Relaxed structures: Pnma LaBO3(101) on I23 Bi12SiO20(100)

2 cells of LaBO3(101) on 1 of Bi12SiO20(100), with [10-1] along [001]; the film is strained by −0.1% and −1.4% in the plane and +0.9% along its normal. The learned potential PET-MAD placed the film on the substrate, for up to three pairs of terminations. DFT then relaxed up to 6 Å on each side of the interface, with the rest of the substrate held and the rest of the film rigid, and the same atoms of each slab alone.

The strained slab of Pnma LaBO3(101) alone (32 B, 32 La and 96 O atoms), relaxed in r2SCAN+rVV10:
160
Lattice="10.0701 0 0 0 10.0701 0 0 0 32" pbc="T T F"
O 9.643 0.4 6.933
O 9.641 3.006 6.932
O 9.643 5.435 6.934
O 9.641 8.042 6.932
B 0.075 4.22 7.278
B 0.075 9.255 7.278
La 1.691 1.704 7.405
La 1.691 6.739 7.404
O 3.826 0.531 7.761
O 3.83 2.876 7.757
O 3.827 5.566 7.761
O 3.83 7.911 7.757
B 4.473 1.703 8.014
O 1.258 4.219 8.026
B 4.473 6.738 8.014
O 1.258 9.254 8.026
La 7.999 1.703 8.078
La 7.999 6.738 8.078
O 7.307 4.22 8.632
O 7.307 9.255 8.632
O 5.682 1.701 8.691
O 5.682 6.736 8.691
La 4.968 4.221 9.462
B 8.327 4.22 9.545
La 4.968 9.256 9.462
B 8.328 9.255 9.545
O 1.53 1.702 9.721
O 1.53 6.737 9.721
O 8.896 0.364 9.955
O 8.897 3.041 9.955
O 8.896 5.399 9.955
O 8.897 8.076 9.955
B 2.738 1.702 10.4
B 2.738 6.737 10.4
La 1.119 4.22 10.479
La 1.119 9.255 10.479
O 3.286 0.52 10.799
O 3.286 2.885 10.797
O 3.286 5.555 10.799
O 3.286 7.92 10.798
O 6.239 0.37 11.602
O 6.24 3.035 11.603
O 6.239 5.406 11.602
O 6.24 8.07 11.603
La 8.372 1.703 12.001
B 6.772 4.22 12.033
La 8.372 6.738 12.001
B 6.772 9.255 12.033
O 0.606 0.528 12.469
O 0.601 2.879 12.472
O 0.606 5.563 12.469
O 0.601 7.914 12.472
La 4.498 1.703 12.783
O 7.922 4.221 12.801
La 4.498 6.738 12.783
O 7.922 9.256 12.801
B 1.184 1.704 12.863
B 1.184 6.739 12.863
O 3.923 4.218 13.461
O 3.923 9.254 13.461
O 2.226 1.705 13.75
O 2.226 6.74 13.75
B 4.964 4.221 14.349
B 4.964 9.256 14.349
O 8.298 1.701 14.409
La 1.647 4.22 14.428
O 8.298 6.736 14.409
La 1.647 9.255 14.428
O 5.54 0.364 14.741
O 5.546 3.047 14.742
O 5.54 5.399 14.741
O 5.546 8.082 14.742
B 9.441 1.703 15.157
La 7.819 4.22 15.237
B 9.441 6.738 15.157
La 7.819 9.255 15.237
O 9.987 0.527 15.595
O 9.984 2.88 15.596
O 9.987 5.562 15.595
O 9.984 7.915 15.596
O 2.889 0.362 16.402
O 2.887 3.045 16.406
O 2.889 5.397 16.402
O 2.887 8.08 16.406
La 5.053 1.703 16.763
B 3.435 4.221 16.841
La 5.053 6.738 16.763
B 3.435 9.256 16.841
O 7.333 0.528 17.257
O 7.328 2.879 17.26
O 7.333 5.563 17.257
O 7.328 7.914 17.26
La 1.155 1.703 17.57
O 4.579 4.221 17.589
La 1.155 6.738 17.57
O 4.579 9.256 17.589
B 7.911 1.704 17.651
B 7.911 6.739 17.651
O 0.58 4.218 18.248
O 0.58 9.254 18.248
O 8.953 1.705 18.538
O 8.953 6.74 18.538
B 1.62 4.221 19.137
B 1.62 9.256 19.137
O 4.954 1.701 19.197
La 8.374 4.22 19.216
O 4.954 6.736 19.197
La 8.374 9.255 19.216
O 2.197 0.364 19.529
O 2.202 3.047 19.53
O 2.197 5.399 19.529
O 2.202 8.082 19.53
B 6.097 1.703 19.945
B 6.097 6.738 19.945
La 4.505 4.222 20.008
La 4.505 9.257 20.008
O 6.636 0.521 20.385
O 6.631 2.886 20.388
O 6.636 5.556 20.385
O 6.631 7.921 20.388
O 9.586 0.37 21.183
O 9.584 3.043 21.184
O 9.586 5.405 21.183
O 9.584 8.078 21.184
La 1.685 1.706 21.516
La 1.685 6.741 21.516
B 0.059 4.223 21.591
B 0.059 9.258 21.591
O 3.986 0.529 22.046
O 3.986 5.564 22.046
O 3.979 2.885 22.053
O 3.979 7.92 22.053
O 1.265 4.223 22.273
O 1.265 9.258 22.273
B 4.556 1.707 22.459
La 7.906 1.704 22.524
B 4.556 6.742 22.459
La 7.906 6.74 22.524
O 7.195 4.225 23.291
O 7.195 9.26 23.291
O 5.574 1.708 23.37
O 5.574 6.744 23.37
O 1.561 1.705 23.949
La 4.882 4.223 23.928
O 1.561 6.74 23.949
La 4.882 9.258 23.928
B 8.403 4.224 23.971
B 8.403 9.259 23.971
O 9.05 0.364 24.217
O 9.053 3.051 24.214
O 9.05 5.399 24.217
O 9.053 8.086 24.214
La 1.121 4.223 24.576
La 1.121 9.258 24.576
B 2.735 1.705 24.714
B 2.735 6.74 24.714
O 3.238 0.49 25.061
O 3.237 2.919 25.068
O 3.238 5.525 25.061
O 3.237 7.954 25.068

The interface (32 B, 48 Bi, 32 La, 176 O and 4 Si atoms), relaxed in r2SCAN+rVV10:
292
Lattice="10.0701 0 0 0 10.0701 0 0 0 53.76" pbc="T T F"
O 1.05 0.925 7.438
O 9.021 9.145 7.443
Bi 1.942 2.804 8.142
Bi 8.13 7.266 8.146
O 3.871 2.192 8.214
O 6.205 7.884 8.217
Si 0.003 10.068 8.258
Bi 8.55 3.182 8.531
Bi 1.527 6.895 8.534
O 6.724 2.287 8.706
O 3.35 7.792 8.707
O 9.204 1.03 9.228
O 0.873 9.037 9.233
O 2.469 4.995 9.349
O 7.609 5.076 9.351
Bi 5.146 3.193 9.795
Bi 4.928 6.878 9.793
Bi 3.289 0.095 9.858
Bi 6.779 9.98 9.856
O 1.922 2.064 10.148
O 8.147 8.005 10.152
O 9.557 3.497 10.463
O 0.516 6.58 10.466
O 4.959 1.317 10.733
O 5.113 8.755 10.732
Bi 0.151 1.693 11.4
O 6.861 3.217 11.383
Bi 8.045 4.952 11.423
Bi 2.028 5.126 11.42
O 3.216 6.858 11.377
Bi 9.917 8.382 11.399
O 7.594 0.161 11.816
O 2.476 9.911 11.818
O 4.025 4.117 12.255
O 6.045 5.954 12.258
Bi 6.794 1.828 13.049
Bi 3.276 8.242 13.049
O 1.341 2.559 13.062
O 8.729 7.511 13.062
Si 5.035 5.035 13.195
Bi 3.276 1.828 13.341
O 8.729 2.559 13.328
O 1.341 7.511 13.328
Bi 6.794 8.242 13.341
O 5.988 4.082 14.148
O 4.082 5.988 14.148
O 2.476 0.133 14.536
O 7.594 9.937 14.536
Bi 9.924 1.759 15.023
Bi 1.828 4.889 14.954
Bi 8.242 5.181 14.954
Bi 0.146 8.312 15.023
O 3.048 3.048 15.182
O 7.022 7.022 15.182
O 5.168 1.341 15.671
O 4.902 8.729 15.671
O 0.133 3.695 15.754
O 9.937 6.376 15.754
O 8.083 1.987 16.243
O 1.987 8.083 16.243
Bi 4.889 3.276 16.402
Bi 5.181 6.794 16.402
Bi 6.863 0.146 16.471
Bi 3.207 9.924 16.471
O 7.511 4.902 16.89
O 2.559 5.168 16.89
O 0.953 0.953 17.277
O 9.117 9.117 17.277
O 3.695 2.476 18.097
Bi 8.312 3.207 18.084
Bi 1.759 6.863 18.084
O 6.376 7.594 18.097
Si 0 0 18.23
O 6.376 2.476 18.363
Bi 1.759 3.207 18.376
Bi 8.311 6.863 18.376
O 3.695 7.594 18.363
O 9.117 0.953 19.183
O 0.953 9.117 19.183
O 2.559 4.902 19.571
O 7.511 5.168 19.571
Bi 3.207 0.146 19.989
Bi 6.863 9.924 19.989
Bi 5.181 3.276 20.058
Bi 4.889 6.794 20.058
O 1.987 1.987 20.217
O 8.083 8.083 20.217
O 9.937 3.695 20.706
O 0.133 6.376 20.706
O 4.902 1.341 20.789
O 5.168 8.729 20.789
O 7.022 3.048 21.278
O 3.048 7.022 21.278
Bi 0.146 1.759 21.437
Bi 9.924 8.311 21.437
Bi 8.242 4.889 21.506
Bi 1.828 5.181 21.506
O 7.567 0.182 21.921
O 2.448 9.93 21.901
O 4.085 4.056 22.314
O 6.029 5.895 22.29
Bi 6.698 1.818 23.077
O 1.317 2.51 23.116
O 8.761 7.57 23.123
Bi 3.267 8.218 23.106
Si 5.022 5.014 23.257
Bi 3.168 1.672 23.427
O 1.321 7.486 23.354
Bi 6.795 8.137 23.354
O 8.596 2.53 23.569
O 4.077 6.078 24.098
O 5.814 4.101 24.372
O 7.385 9.935 24.61
O 2.373 10.056 24.564
Bi 1.626 4.586 24.999
O 6.914 6.925 25.143
Bi 0.216 8.092 25.094
Bi 9.44 1.647 25.349
O 2.915 2.72 25.38
O 9.94 6.118 25.564
O 4.838 8.735 25.666
Bi 8.022 5.098 25.861
O 0.148 3.453 25.984
O 4.959 1.219 26.214
Bi 4.954 6.65 26.233
O 2.093 7.825 26.222
Bi 6.65 0 26.535
O 7.67 1.942 26.548
Bi 4.579 3.364 26.515
Bi 3.152 9.702 26.499
O 2.732 4.98 26.725
O 6.804 5.811 27.453
O 9.704 0.396 27.899
O 9.617 8.05 28.003
O 9.64 5.36 28.242
La 1.75 6.557 28.327
O 4.39 7.841 28.407
B 0.094 9.245 28.357
O 9.609 2.983 28.539
O 3.918 2.784 28.619
La 1.587 1.75 28.663
B 0.106 4.202 28.681
O 3.741 0.515 29.229
B 4.458 1.665 29.241
O 3.896 5.658 29.203
O 1.221 9.28 29.175
La 7.916 1.757 29.31
O 1.34 4.206 29.314
La 7.958 6.739 29.287
B 4.664 6.783 29.25
O 7.328 9.313 29.854
O 5.607 1.771 29.973
O 7.259 4.224 30.006
O 5.657 6.869 30.207
La 4.998 4.308 30.848
La 5.047 9.278 30.843
B 8.357 9.303 30.769
B 8.312 4.236 30.879
O 1.556 6.732 30.87
O 1.535 1.679 30.987
O 8.954 0.413 31.131
O 8.909 5.418 31.235
O 8.882 8.133 31.238
O 8.873 3.063 31.297
B 2.73 6.742 31.572
B 2.742 1.694 31.657
La 1.112 4.262 31.743
La 1.123 9.233 31.66
O 3.313 7.941 31.906
O 3.315 2.896 31.963
O 3.279 0.536 32.135
O 3.25 5.591 32.116
O 6.257 0.36 32.809
O 6.231 3.027 32.898
O 6.223 5.391 32.866
O 6.228 8.073 32.903
La 8.415 1.701 33.247
La 8.391 6.752 33.244
B 6.772 4.213 33.314
B 6.782 9.258 33.299
O 0.608 0.538 33.727
O 0.603 2.889 33.73
O 0.608 5.573 33.727
O 0.603 7.924 33.73
La 4.5 1.713 34.041
La 4.5 6.748 34.041
B 1.187 1.714 34.121
O 7.925 4.232 34.059
B 1.187 6.749 34.121
O 7.925 9.267 34.059
O 3.925 4.229 34.719
O 3.925 9.264 34.719
O 2.228 1.715 35.008
O 2.228 6.75 35.008
B 4.966 4.232 35.607
B 4.966 9.267 35.607
O 8.3 1.711 35.667
La 1.649 4.231 35.686
O 8.3 6.746 35.667
La 1.649 9.266 35.686
O 5.543 0.374 35.999
O 5.548 3.057 36
O 5.543 5.409 35.999
O 5.548 8.092 36
B 9.443 1.714 36.415
B 9.443 6.749 36.415
La 7.821 4.231 36.495
La 7.821 9.266 36.495
O 9.989 0.538 36.853
O 9.986 2.89 36.854
O 9.989 5.573 36.853
O 9.986 7.925 36.854
O 2.892 0.372 37.66
O 2.89 3.055 37.664
O 2.892 5.407 37.66
O 2.89 8.09 37.664
La 5.055 1.713 38.021
La 5.055 6.748 38.021
B 3.437 4.231 38.099
B 3.437 9.266 38.099
O 7.335 0.538 38.515
O 7.33 2.889 38.518
O 7.335 5.573 38.515
O 7.33 7.924 38.518
La 1.157 1.713 38.828
O 4.581 4.232 38.847
La 1.157 6.748 38.828
O 4.581 9.267 38.847
B 7.913 1.714 38.908
B 7.913 6.749 38.908
O 0.582 4.229 39.507
O 0.582 9.264 39.507
O 8.955 1.715 39.796
O 8.955 6.75 39.796
B 1.623 4.232 40.395
B 1.623 9.267 40.395
O 4.956 1.711 40.455
La 8.376 4.231 40.474
O 4.956 6.746 40.455
La 8.376 9.266 40.474
O 2.199 0.374 40.787
O 2.204 3.057 40.788
O 2.199 5.409 40.787
O 2.204 8.092 40.788
B 6.099 1.714 41.203
B 6.099 6.749 41.203
La 4.507 4.232 41.266
La 4.507 9.268 41.266
O 6.638 0.531 41.643
O 6.634 2.896 41.646
O 6.638 5.566 41.643
O 6.634 7.931 41.646
O 9.589 0.38 42.441
O 9.586 3.053 42.442
O 9.589 5.415 42.441
O 9.586 8.088 42.442
La 1.687 1.716 42.774
B 0.061 4.234 42.849
La 1.687 6.751 42.774
B 0.061 9.269 42.849
O 3.988 0.539 43.304
O 3.981 2.895 43.311
O 3.988 5.574 43.304
O 3.981 7.93 43.311
O 1.267 4.234 43.531
O 1.267 9.269 43.531
B 4.558 1.718 43.717
B 4.558 6.753 43.717
La 7.908 1.715 43.782
La 7.908 6.75 43.782
O 7.197 4.235 44.549
O 7.197 9.27 44.549
O 5.577 1.719 44.628
O 5.577 6.754 44.628
O 1.564 1.716 45.207
La 4.885 4.233 45.186
B 8.405 4.234 45.229
O 1.564 6.751 45.207
La 4.885 9.268 45.186
B 8.405 9.269 45.229
O 9.052 0.374 45.475
O 9.055 3.061 45.472
O 9.052 5.409 45.475
O 9.055 8.096 45.472
La 1.123 4.234 45.834
La 1.123 9.269 45.834
B 2.737 1.715 45.972
B 2.737 6.75 45.972
O 3.24 0.5 46.319
O 3.239 2.929 46.326
O 3.24 5.535 46.319
O 3.239 7.964 46.326
